Relaxed surfaces of TaNb3C4 (Cmmm)

Miller indices refer to the conventional cell with roughly a = 6.3 Å, b = 8.9 Å, c = 3.1 Å. A slab's termination, or an adsorbate's site, needn't be the most stable one. Unless it was free, the lattice is the bulk crystal's, which may come from another functional.

A (010) slab (12 C, 9 Nb and 3 Ta atoms), relaxed in PBEsol with the first 8 atoms held:
24
Lattice="3.1457 0 0 0 6.289 0 0 0 26.0272" pbc="T T F"
C 0 0 11.918
Nb 1.573 1.572 11.907
C 0 3.145 11.897
Nb 1.573 4.717 11.907
Ta 0 0 14.131
C 1.573 1.557 14.131
Nb 0 3.145 14.131
C 1.573 4.732 14.131
C 0 0 7.414
C 0 3.145 7.435
Nb 1.573 1.569 7.601
Nb 1.573 4.72 7.601
Nb 0 0 9.72
C 1.573 1.586 9.67
Ta 0 3.145 9.723
C 1.573 4.703 9.67
Nb 1.573 1.546 16.317
Nb 1.573 4.743 16.317
C 0 0 16.356
C 0 3.145 16.381
Nb 0 0 18.436
Ta 0 3.145 18.437
C 1.573 1.588 18.628
C 1.573 4.701 18.628

A (201) slab (20 C, 15 Nb and 5 Ta atoms), relaxed in PBEsol:
40
Lattice="6.2893 0 0 0.0019 6.2893 0 0 0 23.8168" pbc="T T F"
C 1.58 1.58 7.429
C 4.707 1.58 7.397
C 1.581 4.706 7.397
C 4.708 4.707 7.401
Ta 3.146 3.145 7.594
Nb 6.286 3.146 7.587
Nb 3.148 6.285 7.587
Nb 6.287 6.285 7.587
C 0.007 0.007 9.693
C 3.136 0.006 9.677
Ta 1.556 1.556 9.697
Nb 4.734 1.552 9.69
C 0.007 3.136 9.677
C 3.139 3.138 9.665
Nb 1.554 4.734 9.69
Nb 4.734 4.733 9.692
Ta 0 0 11.908
Nb 3.145 0 11.908
C 1.57 1.57 11.898
C 4.72 1.57 11.908
Nb 0.001 3.145 11.908
Nb 3.146 3.145 11.908
C 1.571 4.719 11.908
C 4.721 4.719 11.919
Nb 1.557 1.556 14.125
Nb 4.738 1.555 14.126
C 6.284 3.153 14.14
Nb 1.557 4.737 14.126
Ta 4.735 4.733 14.12
C 3.155 6.283 14.14
C 6.284 6.282 14.124
C 3.153 3.152 14.151
Nb 0.004 0.004 16.23
Nb 3.144 0.004 16.23
Nb 0.005 3.144 16.23
Ta 3.145 3.144 16.223
C 1.583 1.582 16.416
C 4.71 1.583 16.42
C 1.585 4.709 16.42
C 4.711 4.71 16.388
